Relaxed structures from a DFT study of a free-standing (-111) film of 5 cation layers cut from monoclinic (P21/c) ZrO2; at +1.5% biaxial strain, bare

They can include metastable forms, forms that only their symmetry keeps from distorting, and reference structures, such as a clean host or a free molecule. Many lattices were held, and may come from another functional. Learned potentials proposed many of the starting structures, and made any amorphous part.

A bulk crystal (ZrO2), relaxed in r2SCAN+rVV10 with the lattice of the film's plane held:
{"group": "P-1", "cell": {"a": 5.165, "b": 5.249, "c": 5.342, "alpha": 89.01, "beta": 81.52, "gamma": 88.84}, "sites": [["O", "2i", 0.0688, 0.1683, 0.1539], ["O", "2i", 0.0694, 0.3317, 0.6526], ["O", "2i", 0.4486, 0.7578, 0.5231], ["O", "2i", 0.453, 0.7427, 0.0245], ["Zr", "2i", 0.2752, 0.0396, 0.7906], ["Zr", "2i", 0.2756, 0.4569, 0.2883]]}

A film (40 O and 20 Zr atoms), relaxed in r2SCAN+rVV10:
60
Lattice="6.8611 0 0 3.3041 6.6641 0 0 0 29" pbc="T T F"
O 8.747 4.324 7.011
O 5.702 3.436 7.476
O 0.337 0.057 7.571
Zr 3.653 4.409 7.9
O 3.503 2.274 7.953
O 7.425 6.515 8.127
Zr 5.538 1.462 8.153
Zr 2.16 0.748 8.428
Zr 7.335 4.425 8.417
O 7.553 2.223 8.946
O 5.305 5.405 9.114
O 2.443 4.566 9.481
O 5.31 1.726 10.112
O 2.454 1 10.505
O 7.08 4.21 10.7
Zr 7.305 1.961 11.034
O 3.551 6.557 11.214
Zr 5.539 5.576 11.254
O 4.193 4.022 11.543
Zr 9.075 4.977 11.466
Zr 3.98 1.98 11.715
O 7.549 6.395 12.041
O 1.986 2.906 12.204
O 5.945 2.15 12.573
O 5.343 5.987 13.275
O 9.318 5.189 13.671
O 3.748 1.742 13.832
Zr 7.299 6.135 14.174
O 7.114 4.081 14.348
Zr 2.223 3.157 14.419
Zr 5.775 2.5 14.579
O 0.884 1.576 14.651
Zr 4.006 6.187 14.825
O 4.25 3.915 15.167
O 5.542 0.469 15.328
O 5.961 6.336 15.723
O 2.054 3.507 16.426
O 6.013 2.752 16.795
O 3.755 5.928 16.958
Zr 4.019 3.678 17.284
Zr 5.787 0.683 17.533
O 3.806 1.637 17.457
Zr 2.461 0.083 17.744
O 7.753 5.766 17.785
Zr 7.555 3.699 17.965
O 0.918 1.448 18.3
O 5.545 4.659 18.494
O 2.688 3.932 18.886
O 5.557 1.089 19.519
O 2.693 0.252 19.885
O 7.306 3.434 20.053
Zr 0.662 1.23 20.583
Zr 5.839 4.91 20.571
Zr 2.461 4.193 20.846
O 3.877 5.806 20.874
O 4.495 3.382 21.044
Zr 4.345 1.247 21.099
O 7.66 5.601 21.428
O 2.296 2.22 21.524
O 6.112 1.332 21.989
